Relaxed structures: amorphous SiO2/HfO2 with an oxide layer of 50% Tb and 50% Tl

Each slab has the added oxide between SiO2 below and HfO2 above. Learned potentials melted, quenched and relaxed it. DFT then relaxed only its middle, for up to 12 steps.

A slab (Hf24O104Si24Tb4Tl4), relaxed in r2SCAN:
160
Lattice="10.5 0 0 0 10.5 0 0 0 29" pbc="T T F"
O 3.676 7.601 5.13
O 5.307 5.463 5.345
O 3.082 10.198 5.263
O 2.122 2.226 5.426
O 2.661 4.949 5.42
O 0.123 4.007 5.621
O 5.762 9.239 5.636
Si 3.829 6.07 5.727
Si 4.127 9.036 5.809
O 0.396 0.261 5.854
O 7.866 4.524 5.879
O 7.292 7.121 5.87
O 8.358 9.813 5.933
Si 1.979 0.696 6.002
O 8.884 2.026 5.979
Si 1.704 3.715 5.983
Si 6.698 5.622 6.226
Si 9.169 3.607 6.304
Si 7.172 8.71 6.302
Si 9.377 0.523 6.432
O 3.804 6.419 7.31
O 4.008 9.13 7.425
O 2.336 0.606 7.597
O 1.901 3.538 7.586
O 6.119 5.39 7.777
O 9.402 3.874 7.889
O 7.287 8.563 7.936
O 9.405 0.626 8.059
O 8.967 6.445 8.173
Si 3.455 10.267 8.421
Si 4.685 5.792 8.501
Si 9.754 5.168 8.794
O 0.86 5.498 8.846
Si 8.414 7.812 8.847
O 4.608 0.813 8.944
Si 2.062 4.305 9.021
O 3.625 4.745 9.149
O 9.635 8.788 9.21
Si 9.713 10.39 9.432
O 5.067 6.818 9.671
O 2.901 9.537 9.743
O 0.691 0.307 9.817
O 7.583 7.553 10.227
O 6.682 1.707 10.267
O 9.268 5.209 10.338
Si 5.176 1.222 10.39
O 1.939 3.36 10.411
O 8.807 0.392 10.647
Si 1.796 10.15 10.747
Si 6.227 6.855 10.8
O 4.341 2.494 10.945
O 6.688 5.295 11.11
O 8.502 3.101 11.207
Si 7.942 1.604 11.258
O 5.136 10.487 11.408
Si 2.838 2.459 11.513
Si 8.185 4.676 11.455
O 2.341 0.915 11.596
O 1.281 8.943 11.644
O 5.616 7.647 12.066
O 7.784 1.266 12.821
Tl 0.391 4.128 12.812
Tl 8.849 7.502 12.947
Hf 4.828 9.364 12.942
O 8.511 5.071 12.969
O 2.984 2.836 13.121
O 1.161 6.665 13.076
Si 1.521 8.191 13.075
O 3.101 8.521 13.514
Tl 4.569 5.427 13.669
O 4.086 0.54 14.161
Si 8.632 1.506 14.21
O 0.678 9.079 14.154
O 10.082 2.168 14.293
O 6.169 9.165 14.348
Si 3.41 2.002 14.53
O 8.726 10.478 14.869
O 7.677 2.361 15.224
O 6.367 6.516 15.196
O 2.165 1.59 15.488
O 4.358 2.958 15.454
Tl 1.161 5.642 15.523
O 9.354 6.811 15.468
Si 6.153 8.058 15.542
Tb 2.446 9.774 15.558
Hf 9.803 8.854 15.733
Tb 8.021 5.14 16.054
Tb 6.992 0.557 16.336
O 1.406 7.855 16.345
O 4.754 8.393 16.351
O 7.469 8.617 16.388
Tb 0.094 1.897 16.536
O 0.549 10.239 16.528
O 9.602 4.018 17.359
O 8.809 0.747 17.521
Hf 4.499 3.28 17.468
O 5.96 4.646 17.485
O 5.99 1.914 17.713
O 2.774 4.3 17.694
O 9.655 8.497 17.824
O 2.783 9.775 17.884
O 6.197 9.843 18.227
O 8.129 6.212 18.273
Hf 1.129 8.221 18.272
Hf 7.734 8.234 18.391
Hf 4.441 8.561 18.381
O 0.612 6.362 18.834
O 3.013 7.222 18.836
O 0.702 1.477 18.874
O 5.927 7.312 19.02
O 3.917 1.849 19.074
Hf 9.664 4.915 19.107
Hf 2.461 5.294 19.342
Hf 6.284 5.356 19.34
Hf 9.362 0.541 19.417
Hf 2.396 0.577 19.459
Hf 5.883 0.908 19.477
O 4.441 4.537 19.802
O 7.739 1.518 19.856
O 0.877 4.142 19.946
O 7.877 4.307 19.948
O 8.183 9.355 19.93
O 0.905 9.551 19.877
O 4.314 9.822 19.963
O 2.615 0.277 21.562
O 6.116 0.28 21.556
O 9.607 0.279 21.558
O 2.617 5.529 21.566
O 6.12 5.532 21.568
O 9.609 5.53 21.57
O 2.62 3 21.755
O 6.117 3.003 21.76
O 9.615 3.004 21.758
O 6.121 8.25 21.761
O 9.618 8.25 21.758
O 2.619 8.25 21.757
Hf 0.868 4.117 22.047
Hf 4.369 4.117 22.048
Hf 0.867 9.365 22.043
Hf 4.371 9.364 22.041
Hf 7.868 9.366 22.042
Hf 7.866 4.12 22.051
Hf 2.618 1.528 23.145
Hf 6.116 1.526 23.145
Hf 9.614 1.529 23.144
Hf 2.619 6.78 23.149
Hf 6.12 6.779 23.154
Hf 9.617 6.78 23.154
O 0.86 0.232 23.514
O 4.37 0.23 23.515
O 7.863 0.233 23.516
O 0.869 5.483 23.521
O 4.368 5.482 23.523
O 7.865 5.483 23.532
O 0.869 2.673 23.567
O 4.365 2.672 23.574
O 7.866 2.675 23.574
O 0.868 7.926 23.572
O 4.369 7.924 23.572
O 7.871 7.928 23.576

A slab (Hf24O104Si24Tb4Tl4), relaxed in r2SCAN:
160
Lattice="10.5 0 0 0 10.5 0 0 0 29" pbc="T T F"
O 2.317 4.683 5.09
O 4.77 3.497 5.284
O 10.159 4.002 5.253
O 4.715 6.122 5.361
O 7.372 3.883 5.643
Si 3.841 4.795 5.683
O 1.594 2.268 5.864
Si 1.159 3.825 5.879
O 6.919 7.622 5.895
O 6.469 1.469 6.116
O 2.811 0.039 6.237
Si 6.066 3.047 6.167
Si 8.874 3.632 6.204
O 8.157 9.908 6.237
Si 5.41 7.195 6.371
O 4.389 8.449 6.439
O 8.982 2.022 6.498
O 9.612 7.793 6.651
Si 7.846 0.887 6.793
Si 8.081 8.376 6.778
Si 2.26 1.358 7.013
Si 3.17 9.232 7.13
O 3.602 4.779 7.282
O 1.856 8.238 7.296
O 1.033 4.197 7.466
O 8.996 4.578 7.527
O 5.712 3.369 7.739
O 3.384 2.216 7.825
Si 0.318 7.854 7.772
O 5.585 6.609 7.886
O 1.217 0.791 8.116
Si 4.162 3.597 8.224
O 7.567 8.204 8.338
O 7.768 0.681 8.379
Si 10.361 4.846 8.38
O 0.245 6.421 8.546
O 3.718 9.927 8.506
O 10.392 9.069 8.748
Si 6.457 7.272 9.053
Si 0.831 10.295 9.367
Si 7.024 1.124 9.807
O 4.285 3.996 9.775
O 10.341 4.227 9.84
O 5.266 8.035 9.8
O 5.702 0.234 9.936
Si 4.113 10.345 10.03
O 7.168 6.332 10.141
O 6.514 2.636 10.179
O 1.792 9.345 10.233
O 0.022 0.801 10.322
O 3.226 1.17 10.331
Si 5.351 3.497 10.927
O 8.065 0.835 11.031
Tb 1.161 7.365 11.049
O 3.188 6.914 11.235
Si 4.481 7.827 11.201
O 1.849 3.28 11.264
Si 0.352 3.927 11.377
O 4.132 9.413 11.408
Si 9.573 1.181 11.552
Si 2.911 2.11 11.608
Si 6.821 6.101 11.745
O 6.029 4.678 11.772
O 9.836 2.749 11.928
O 4.398 2.7 11.998
O 0.378 5.342 12.152
O 5.67 7.251 12.186
O 8.104 6.233 12.623
O 9.82 0.238 12.839
O 2.28 1.208 12.769
O 0.409 8.238 12.886
Tl 6.328 9.622 13.155
Si 10.497 9.573 13.745
Tb 9.758 6.514 14.08
Si 2.638 0.539 14.212
O 3.945 10.081 14.213
O 1.268 10.163 14.582
O 9.384 8.963 14.748
O 3.009 1.691 15.266
O 7.96 6.677 15.441
Tl 3.513 4.135 15.556
Tl 3.019 7.625 15.626
Tb 5.098 0.904 15.723
Tl 8.071 4.011 15.709
O 0.503 6.26 15.875
O 5.852 2.852 16.188
O 6.458 9.63 16.177
Hf 8.088 8.377 16.255
O 9.597 8.23 17.586
O 4.564 0.806 17.785
O 9.836 4.371 17.841
O 9.794 1.235 17.88
O 1.875 4.478 17.911
Hf 0.591 6.147 17.866
O 1.857 7.891 17.873
O 4.627 7.923 17.945
O 1.899 1.211 18.015
O 7.131 4.604 18.015
O 4.605 4.675 17.955
O 7.017 1.038 18.148
O 7.128 7.927 18.068
Tb 0.605 9.867 18.099
Hf 5.888 2.859 18.249
Hf 0.565 2.775 18.41
Hf 5.855 9.715 18.365
Hf 5.783 6.263 18.511
O 9.675 6.345 19.428
Hf 3.245 0.988 19.475
Hf 8.52 1.071 19.501
Hf 3.196 4.552 19.508
Hf 8.554 4.551 19.505
Hf 3.162 7.991 19.491
Hf 8.588 8.067 19.545
O 4.367 2.735 19.577
O 4.389 9.738 19.74
O 9.62 9.803 19.707
O 9.681 2.81 19.881
O 7.157 2.863 19.937
O 1.88 6.24 19.888
O 4.406 6.282 19.919
O 1.907 9.745 19.915
O 1.878 2.841 19.998
O 7.167 6.265 20.014
O 7.12 9.708 19.963
O 3.043 1.029 21.629
O 8.295 1.022 21.637
O 3.042 4.531 21.633
O 8.292 4.528 21.636
O 3.037 8.038 21.631
O 8.289 8.027 21.635
O 0.518 1.03 21.824
O 5.769 1.029 21.829
O 0.516 4.531 21.825
O 5.769 4.529 21.83
O 0.513 8.031 21.825
O 5.764 8.029 21.827
Hf 1.634 2.78 22.114
Hf 6.884 2.778 22.122
Hf 1.63 6.283 22.115
Hf 6.881 6.281 22.121
Hf 1.633 9.781 22.113
Hf 6.882 9.779 22.12
Hf 4.297 1.028 23.214
Hf 9.552 1.026 23.216
Hf 4.297 4.528 23.217
Hf 9.549 4.528 23.218
Hf 4.294 8.03 23.215
Hf 9.547 8.029 23.217
O 0.198 2.778 23.637
O 3.005 2.781 23.586
O 5.445 2.778 23.643
O 8.258 2.781 23.592
O 0.195 6.28 23.64
O 3.002 6.285 23.586
O 5.442 6.28 23.643
O 8.255 6.281 23.591
O 0.197 9.779 23.64
O 3.004 9.785 23.587
O 5.445 9.777 23.642
O 8.255 9.778 23.593

A slab (Hf24O104Si24Tb4Tl4), relaxed in r2SCAN:
160
Lattice="10.5 0 0 0 10.5 0 0 0 29" pbc="T T F"
O 1.498 8.148 5.155
O 4.139 8.991 5.284
O 9.318 9.075 5.257
O 6.758 9.815 5.524
O 3.448 6.298 5.575
Si 2.994 7.885 5.758
Si 0.307 8.926 5.946
O 0.81 10.486 6.049
Si 5.265 9.789 6.21
Si 8.231 9.89 6.183
O 5.073 0.924 6.385
O 8.931 0.849 6.574
O 4.364 3.748 6.615
O 0.397 2.699 6.827
Si 3.603 5.219 6.835
Si 0.012 1.104 6.937
Si 4.455 2.186 7.222
O 2.082 4.79 7.266
O 2.952 1.601 7.42
O 2.825 8.132 7.365
O 10.45 8.149 7.364
O 5.263 8.869 7.588
O 8.076 9.159 7.616
Si 1.056 3.74 7.936
O 4.382 6.175 7.943
O 8.307 6.559 8.035
Si 4.171 7.804 8.224
Si 9.045 8.014 8.194
O 0.596 0.721 8.435
O 5.297 2.321 8.621
O 6.665 4.502 8.736
O 10.365 4.466 8.742
Si 2.056 1.378 8.754
O 1.787 2.922 9.146
Si 7.423 5.874 9.224
O 8.194 2.691 9.306
Si 6.576 3.045 9.353
Si 9.287 3.857 9.842
O 4.062 7.651 9.805
O 9.266 8.335 9.793
O 2.923 0.588 9.864
O 6.541 7.118 9.863
O 8.496 5.223 10.266
Si 5.389 8.008 10.656
O 5.107 9.635 10.677
O 6.171 3.085 10.918
O 9.945 3.174 11.131
Si 3.552 10.22 11.106
O 2.503 8.961 11.204
Si 9.367 8.405 11.41
O 4.195 4.67 11.645
O 2.261 6.256 11.887
O 0.253 7.776 11.911
O 9.348 9.94 12.007
O 1.842 3.526 12.081
Si 5.623 4.077 12.105
O 8.17 7.58 12.123
Si 1.85 7.793 12.093
O 5.561 7.605 12.222
O 6.708 5.279 12.255
Tl 6.463 0.94 12.399
Si 2.787 4.813 12.445
O 3.783 0.474 12.487
Si 0.305 3.141 12.504
Si 6.907 6.795 12.768
O 0.137 1.579 13.107
Si 9.746 0.219 13.385
O 5.489 3.202 13.412
O 10.344 4.148 13.633
O 2.269 8.257 13.604
O 2.937 4.837 14.064
O 8.471 0.491 14.336
O 0.261 9.836 14.339
O 6.976 6.809 14.369
Tl 4.61 9.761 14.422
Si 1.31 8.66 14.86
Tb 4.31 3.133 15.254
O 5.716 1.399 15.42
Tb 0.71 5.065 15.354
O 0.726 7.281 15.413
Tl 4.085 6.708 15.468
O 2.186 9.489 15.938
Hf 7.55 1.28 16.045
O 2.074 3.2 16.04
Tb 0.789 1.378 16.064
O 5.812 4.467 16.146
O 9.07 4.985 16.096
Hf 7.311 5.797 16.092
O 9.352 2.289 16.209
Tl 9.3 8.683 17.042
O 7.074 7.33 17.337
O 7.434 10.479 17.557
O 7.312 2.551 17.66
O 4.07 2.619 17.76
O 0.615 5.068 17.759
O 3.889 7.834 17.793
O 0.691 10.486 17.801
Hf 9.228 3.659 17.889
O 3.901 5.117 17.917
O 3.948 10.441 17.892
O 0.557 2.562 17.997
O 7.486 4.953 18.095
Tb 5.728 9.02 18.058
Hf 2.36 9.233 18.088
Hf 2.293 3.704 18.228
Hf 5.687 3.82 18.279
O 9.252 7.418 19.151
O 1.905 7.565 19.215
Hf 7.521 1.083 19.418
Hf 4.055 1.215 19.444
Hf 0.378 6.247 19.448
Hf 3.908 6.485 19.38
Hf 7.491 6.459 19.436
Hf 0.389 1.108 19.478
O 9.13 2.325 19.463
O 5.749 7.517 19.642
O 2.321 2.288 19.665
O 5.788 2.326 19.672
O 9.285 4.947 19.866
O 2.217 5.043 19.884
O 5.632 5.046 19.882
O 2.247 10.248 19.88
O 5.794 10.309 19.87
O 9.212 10.37 19.899
O 0.483 0.934 21.542
O 3.968 0.926 21.537
O 7.488 0.928 21.542
O 0.485 6.183 21.537
O 3.984 6.179 21.54
O 7.466 6.182 21.542
O 3.977 3.65 21.724
O 0.478 3.66 21.74
O 7.473 3.656 21.73
O 0.483 8.906 21.729
O 3.981 8.902 21.732
O 7.485 8.906 21.739
Hf 2.231 4.773 22.021
Hf 5.723 4.775 22.025
Hf 9.226 4.771 22.023
Hf 2.232 10.024 22.023
Hf 5.731 10.017 22.021
Hf 9.235 10.025 22.029
Hf 0.479 2.187 23.126
Hf 3.975 2.186 23.118
Hf 7.476 2.189 23.12
Hf 0.483 7.439 23.12
Hf 3.98 7.436 23.124
Hf 7.479 7.435 23.126
O 2.227 0.895 23.498
O 5.726 0.895 23.485
O 9.233 0.897 23.5
O 2.233 3.338 23.549
O 5.723 3.336 23.549
O 9.221 3.336 23.548
O 2.233 6.146 23.492
O 5.725 6.144 23.503
O 9.228 6.146 23.489
O 2.23 8.588 23.55
O 5.73 8.585 23.551
O 9.235 8.586 23.552

A slab (Hf24O104Si24Tb4Tl4), relaxed in r2SCAN:
160
Lattice="10.5 0 0 0 10.5 0 0 0 29" pbc="T T F"
O 9.98 6.447 5.063
O 8.835 9.25 5.083
O 1.002 4.284 5.409
O 8.344 1.584 5.49
Si 9.176 7.733 5.701
O 3.7 4.014 5.826
O 8.813 4.104 5.804
O 4.013 0.08 5.864
O 2.123 1.965 5.93
Si 10.143 5.045 5.903
O 7.734 7.048 5.893
O 5.351 8.254 5.857
Si 8.335 0.041 6.012
O 6.27 3.27 6.075
Si 2.203 3.553 6.235
Si 7.845 2.907 6.325
O 1.362 9.98 6.288
O 5.545 5.747 6.445
O 6.756 10.362 6.352
Si 2.582 0.539 6.517
Si 5.262 9.753 6.481
Si 5.084 4.227 6.643
Si 6.294 7.138 6.574
O 10.095 8.07 6.998
O 9.394 0.018 7.268
Si 0.196 9.522 7.353
O 10.331 5.324 7.505
O 1.98 3.914 7.823
O 7.871 2.614 7.941
O 2.798 0.661 8.116
O 6.611 7.559 8.122
O 4.989 9.603 8.068
O 4.756 4.007 8.212
Si 0.583 4.335 8.552
O 10.26 2.956 8.725
O 0.914 9.46 8.802
Si 6.082 8.779 9.038
Si 2.096 10.4 9.4
Si 7.441 2.672 9.505
O 7.401 9.555 9.556
Si 4.859 4.104 9.796
O 5.953 2.951 10.035
O 0.407 4.766 10.133
O 8.31 3.909 10.172
Si 9.855 3.464 10.251
O 5.419 8.134 10.328
O 3.073 9.462 10.27
O 1.41 0.945 10.436
O 7.783 1.375 10.36
O 5.328 5.507 10.413
O 3.513 3.617 10.561
Si 7.95 10.336 10.888
O 9.59 10.301 11.091
Si 5.176 6.867 11.307
O 10.03 2.445 11.442
Si 0.18 0.932 11.505
O 3.571 7.109 11.612
Si 2.97 8.648 11.689
Si 3.436 3.008 12.049
O 4.194 1.574 12.188
O 1.507 8.46 12.234
O 7.247 9.928 12.253
O 1.918 2.864 12.545
Tl 1.177 6.043 12.578
O 6.04 6.966 12.635
O 3.991 9.459 12.734
Tl 7.052 2.97 12.839
O 0.574 0.81 13.051
O 4.207 4.048 13.079
Si 4.022 0.462 13.389
Tl 10.099 8.908 13.772
Si 1.554 1.977 13.926
Tb 6.201 8.754 13.921
O 2.705 0.82 14.231
O 5.324 0.435 14.324
Si 3.95 3.923 14.692
O 7.671 1.923 14.948
O 0.34 2.431 14.932
O 2.537 3.19 14.917
Tl 7.957 5.724 15.448
O 7.852 8.21 15.373
O 5.137 3.106 15.455
O 4.63 7.905 15.473
O 3.985 5.273 15.565
O 1.236 5.902 15.805
O 9.925 10.304 15.934
Hf 2.776 7.131 15.964
Hf 6.181 1.297 16.077
Hf 9.318 1.76 16.095
O 1.797 8.802 16.169
O 6.12 9.808 16.542
Tb 1.176 3.955 16.652
O 9.387 3.575 17.028
Hf 8.24 9.326 16.992
O 7.873 0.831 17.262
Hf 4.931 4.259 17.355
O 6.06 5.964 17.436
Hf 5.376 8.157 17.376
Hf 0.988 10.142 17.379
O 2.703 0.773 17.561
O 5.911 2.495 17.719
O 3.494 7.046 17.811
O 0.041 1.52 17.851
O 3.093 3.908 17.869
O 9.914 8.968 18.107
O 7.226 7.987 18.232
O 4.486 9.309 18.858
Hf 9.67 3.009 19.012
O 0.657 4.278 18.988
O 7.905 4.214 19.202
O 1.864 9.359 19.321
Hf 3.24 0.541 19.371
O 5.332 4.353 19.44
Hf 6.818 6.029 19.389
Tb 10.362 7.605 19.649
Hf 6.584 2.66 19.676
Hf 3.316 7.863 19.687
Tb 2.587 4.071 19.963
O 4.937 1.506 20.137
O 1.87 1.792 20.14
O 8.387 1.769 20.084
O 5.061 6.87 20.138
O 1.768 6.587 20.15
O 8.538 6.666 20.194
O 3.291 2.896 21.801
O 6.796 2.9 21.803
O 10.293 2.897 21.798
O 3.307 8.15 21.809
O 10.298 8.146 21.81
O 6.802 8.151 21.814
O 3.297 0.373 21.999
O 6.798 0.377 22.005
O 10.298 0.372 21.992
O 3.297 5.626 21.996
O 6.797 5.627 22.003
O 10.298 5.625 21.997
Hf 1.547 1.491 22.283
Hf 5.047 1.492 22.29
Hf 8.549 1.492 22.286
Hf 1.548 6.742 22.291
Hf 5.049 6.743 22.295
Hf 8.549 6.745 22.296
Hf 3.294 4.156 23.383
Hf 6.796 4.157 23.387
Hf 10.295 4.155 23.381
Hf 3.299 9.408 23.39
Hf 6.799 9.409 23.395
Hf 10.3 9.41 23.388
O 1.546 0.059 23.814
O 5.046 0.059 23.819
O 8.553 0.06 23.816
O 1.544 2.866 23.751
O 5.045 2.866 23.757
O 8.546 2.868 23.755
O 1.546 5.306 23.812
O 5.043 5.306 23.818
O 8.548 5.307 23.816
O 1.551 8.117 23.76
O 5.05 8.119 23.765
O 8.55 8.118 23.768

A slab (Hf24O104Si24Tb4Tl4), relaxed in r2SCAN:
160
Lattice="10.5 0 0 0 10.5 0 0 0 29" pbc="T T F"
O 6.786 10.088 5.112
O 1.712 0.873 5.24
O 9.535 0.22 5.317
O 4.285 0.281 5.305
O 4.627 8.132 5.371
O 4.343 5.45 5.619
O 7.779 2.079 5.671
O 3.583 2.873 5.664
O 2.183 6.984 5.686
Si 5.308 9.598 5.722
Si 8.001 0.454 5.85
Si 3.167 1.306 5.872
O 9.868 6.897 5.996
Si 0.483 0.132 6.052
Si 3.774 6.914 6.083
O 8.024 4.979 6.263
O 0.832 9.074 6.325
Si 4.42 4.039 6.446
Si 0.841 7.464 6.474
Si 7.532 3.424 6.595
O 5.934 3.531 6.653
Si 8.569 6.41 6.885
O 7.524 7.674 7.127
O 5.565 9.463 7.319
O 7.997 10.326 7.379
O 0.487 0.898 7.498
O 3.092 1.121 7.478
O 3.866 6.94 7.727
O 8.294 2.97 7.946
Si 7.041 9.083 7.881
O 3.903 4.361 7.961
O 1.005 6.893 7.998
Si 1.804 0.98 8.443
O 9.058 6.115 8.396
Si 3.947 5.738 8.834
Si 10.406 6.612 9.166
O 1.576 10.057 9.272
Si 8.093 2.731 9.526
O 7.23 9.12 9.473
O 2.108 2.033 9.629
O 5.342 5.723 9.671
O 7.514 1.271 9.921
O 6.863 3.684 9.856
O 2.767 5.873 9.902
O 10.371 8.026 9.94
O 9.498 3.11 10.262
Si 0.401 9.513 10.265
O 9.547 10.376 10.255
O 0.095 5.575 10.393
Si 7.936 10.29 10.403
Si 5.606 4.367 10.534
O 4.235 3.442 10.591
Si 2.756 2.754 10.953
Si 10.397 4.122 11.171
Tl 3.99 9.883 11.232
O 1.529 3.814 11.282
O 1.046 9.582 11.738
Hf 2.304 6.09 11.865
O 7.432 9.894 11.865
O 6.027 4.682 12.043
O 3.635 7.467 12.003
O 3.088 1.94 12.283
O 9.882 4.307 12.65
O 3.447 5.038 13.024
O 1.027 7.29 13.027
Tb 5.228 6.493 13.13
O 5.977 1.143 13.202
Si 1.074 8.897 13.218
Tb 4.874 3.043 13.346
Si 6.614 10.177 13.275
O 5.5 8.957 13.459
Tl 8.368 5.752 13.568
O 2.453 9.478 13.865
O 10.353 9.507 14.108
O 7.734 9.94 14.418
O 5.836 4.803 14.611
Tl 1.187 1.621 14.782
Hf 3.957 8.921 15.016
Si 9.122 9.661 15.206
O 4.696 7.033 15.263
O 4.559 2.762 15.523
Tl 0.508 6.169 15.53
O 4.9 0.001 15.68
O 9.014 8.279 16.037
O 9.341 0.46 16.149
Hf 4.918 5.283 16.22
Si 4.557 1.417 16.395
O 2.641 8.289 16.409
O 2.94 5.013 16.569
O 8.343 5.394 16.57
O 3.024 1.184 16.906
Tb 7.942 1.136 17.673
O 5.597 1.557 17.659
Tb 7.855 7.532 17.686
O 5.902 6.273 17.794
Si 8.456 4.473 17.871
O 9.728 3.449 18.044
O 7.233 3.387 18.114
O 6.943 9.657 18.104
O 0.938 6.421 18.209
Hf 2.289 8.131 18.287
Hf 2.407 4.775 18.41
O 1.14 9.851 18.377
O 1.788 2.784 18.598
Hf 2.667 0.811 18.793
O 3.786 9.46 18.793
O 4.284 4.187 18.858
O 8.676 5.623 19.052
O 3.377 6.559 19.085
O 9.42 1.022 19.328
O 9.27 8.215 19.337
Hf 5.685 2.802 19.461
Hf 5.626 9.962 19.537
Hf 0.13 2.718 19.679
Hf 5.253 6.176 19.676
O 4.265 1.287 19.836
Hf 10.303 6.485 19.88
Hf 10.325 9.826 19.892
O 6.762 1.113 20.119
O 6.105 8.01 20.118
O 0.886 4.651 20.166
O 1.226 1.025 20.286
O 6.351 4.593 20.277
O 1.159 8.091 20.257
O 3 2.846 21.822
O 8.251 2.842 21.818
O 3.001 6.345 21.82
O 8.25 6.341 21.819
O 3 9.843 21.821
O 8.25 9.84 21.819
O 0.472 2.842 22.017
O 5.723 2.841 22.016
O 0.472 6.344 22.016
O 5.721 6.341 22.014
O 0.472 9.844 22.016
O 5.721 9.842 22.014
Hf 1.585 1.093 22.305
Hf 6.835 1.092 22.301
Hf 1.585 4.595 22.305
Hf 6.836 4.592 22.301
Hf 1.586 8.094 22.304
Hf 6.835 8.092 22.301
Hf 4.25 2.842 23.406
Hf 9.498 2.841 23.405
Hf 4.248 6.341 23.405
Hf 9.497 6.341 23.404
Hf 4.249 9.841 23.406
Hf 9.499 9.841 23.405
O 0.143 1.091 23.829
O 2.951 1.095 23.779
O 5.393 1.091 23.827
O 8.2 1.094 23.776
O 0.142 4.592 23.827
O 2.951 4.598 23.78
O 5.393 4.591 23.827
O 8.201 4.593 23.777
O 0.143 8.092 23.828
O 2.952 8.095 23.78
O 5.394 8.091 23.825
O 8.201 8.092 23.776

A slab (Hf24O104Si24Tb4Tl4), relaxed in r2SCAN:
160
Lattice="10.5 0 0 0 10.5 0 0 0 30" pbc="T T F"
O 7.376 3.233 5.372
O 6.539 0.26 5.78
Si 7.037 1.801 6.157
O 9.09 5.178 6.272
O 6.461 5.6 6.326
Si 7.638 4.477 6.413
O 8.537 1.467 6.685
O 10.352 9.984 6.741
O 4.227 7.091 6.785
O 6.605 8.215 6.844
O 5.668 2.308 6.897
O 0.634 2.072 6.965
O 10.481 7.232 7
Si 6.073 9.755 6.996
O 4.453 9.65 7.133
Si 5.798 6.813 7.155
Si 9.944 0.983 7.271
O 2.06 8.692 7.267
O 3.15 3.108 7.362
O 0.946 4.693 7.373
Si 10.15 5.696 7.397
Si 0.469 8.68 7.517
Si 3.575 8.362 7.603
Si 1.544 3.213 7.703
O 7.687 3.846 7.911
Si 4.573 2.698 8.023
O 6.627 10.364 8.412
O 5.784 6.479 8.762
O 9.738 0.863 8.872
O 5.279 3.87 8.937
O 9.519 5.755 8.89
O 4.537 1.378 8.978
O 0.088 8.867 9.099
O 3.736 7.984 9.192
O 1.504 2.949 9.29
Si 6.876 3.673 9.295
Si 5.978 0.838 9.544
O 6.954 2.122 9.81
Si 4.716 6.933 9.917
Si 10.339 10.272 9.889
O 1.233 0.449 10.385
O 7.613 4.622 10.366
Si 9.005 5.51 10.416
Si 1.734 1.99 10.593
O 3.679 5.952 10.701
O 5.822 10.485 10.891
O 5.633 7.569 11.072
O 9.28 10.042 11.07
O 3.256 1.926 11.164
O 10.129 4.735 11.27
O 8.633 6.832 11.267
O 0.906 2.633 11.827
Si 2.939 6.319 12.138
O 2.064 7.643 12.294
Si 0.647 4.162 12.403
O 2.013 5.033 12.457
Si 5.95 10.466 12.498
Si 3.485 1.549 12.735
Si 5.502 7.567 12.682
Si 9.006 10.045 12.667
O 7.507 0.098 12.936
Si 8.495 7.033 12.898
O 5.098 1.24 13.044
O 5.28 9.123 13.099
O 2.519 0.322 13.153
O 4.269 6.598 13.155
O 9.211 8.501 13.188
O 6.908 7.1 13.288
O 10.21 0.267 13.42
Tl 7.954 3.519 13.457
Tb 1.315 9.147 13.649
O 3.18 2.718 13.766
O 9.166 5.94 13.793
O 0.122 3.79 13.877
Tb 0.989 1.857 14.528
Tb 4.768 2.48 15.391
O 6.957 2.658 15.626
O 1.374 10.085 15.693
O 4.692 0.08 15.923
O 4.17 4.577 15.932
Tl 9.868 5.356 16.017
O 9.901 1.63 16.129
O 2.349 2.138 16.224
O 8.123 10.04 16.354
Hf 4.242 6.437 16.551
O 5.697 7.783 16.622
O 2.408 7.177 16.681
Hf 2.959 0.38 16.994
Hf 6.279 9.691 17.036
Hf 10.155 10.166 16.995
Hf 8.152 2.083 17.085
O 0.123 8.186 17.531
O 4.241 2.026 17.603
Tb 2.914 3.753 17.836
Si 1.442 7.31 18.043
O 6.616 1.04 18.097
O 1.237 0.29 18.227
O 8.179 3.666 18.257
O 4.089 5.689 18.311
O 9.231 0.753 18.54
O 1.043 5.756 18.538
O 4.227 10.186 18.556
Tl 7.308 6.792 18.772
O 7.189 9.148 18.832
O 2.235 8.125 19.219
O 1.474 2.894 19.299
Hf 5.067 1.658 19.424
O 4.258 3.46 19.659
Hf 7.683 0.197 19.943
Hf 0.573 1.154 19.953
O 4.791 7.468 20.132
O 6.883 2.16 20.247
Hf 3.811 9.136 20.236
Hf 7.966 3.846 20.289
Hf 0.652 4.462 20.279
Hf 4.351 5.48 20.292
O 9.765 2.816 20.46
Tl 10.173 8.041 20.503
O 5.63 0.018 20.698
O 6.261 5.116 20.746
O 2.332 0.21 20.765
O 9.397 5.347 20.754
O 9.51 0.079 20.856
O 2.399 5.332 20.86
O 0.705 4.001 22.465
O 4.199 4.002 22.464
O 7.702 4.006 22.459
O 0.699 9.252 22.462
O 4.208 9.254 22.46
O 7.698 9.254 22.462
O 7.702 1.282 22.646
O 0.701 1.277 22.662
O 4.204 1.277 22.655
O 0.704 6.527 22.657
O 4.202 6.529 22.653
O 7.701 6.53 22.655
Hf 2.451 0.165 22.945
Hf 5.954 0.162 22.944
Hf 9.449 0.164 22.946
Hf 2.453 5.412 22.949
Hf 5.951 5.414 22.945
Hf 9.451 5.416 22.945
Hf 4.204 2.747 24.047
Hf 7.702 2.748 24.041
Hf 0.702 2.75 24.049
Hf 0.702 7.998 24.045
Hf 4.203 7.998 24.044
Hf 7.701 7.999 24.046
O 2.451 4.04 24.423
O 5.95 4.039 24.415
O 9.45 4.042 24.416
O 2.452 9.291 24.414
O 5.951 9.291 24.42
O 9.447 9.292 24.417
O 2.454 1.599 24.472
O 5.956 1.597 24.469
O 9.447 1.601 24.472
O 5.95 6.848 24.472
O 2.454 6.851 24.473
O 9.452 6.85 24.471
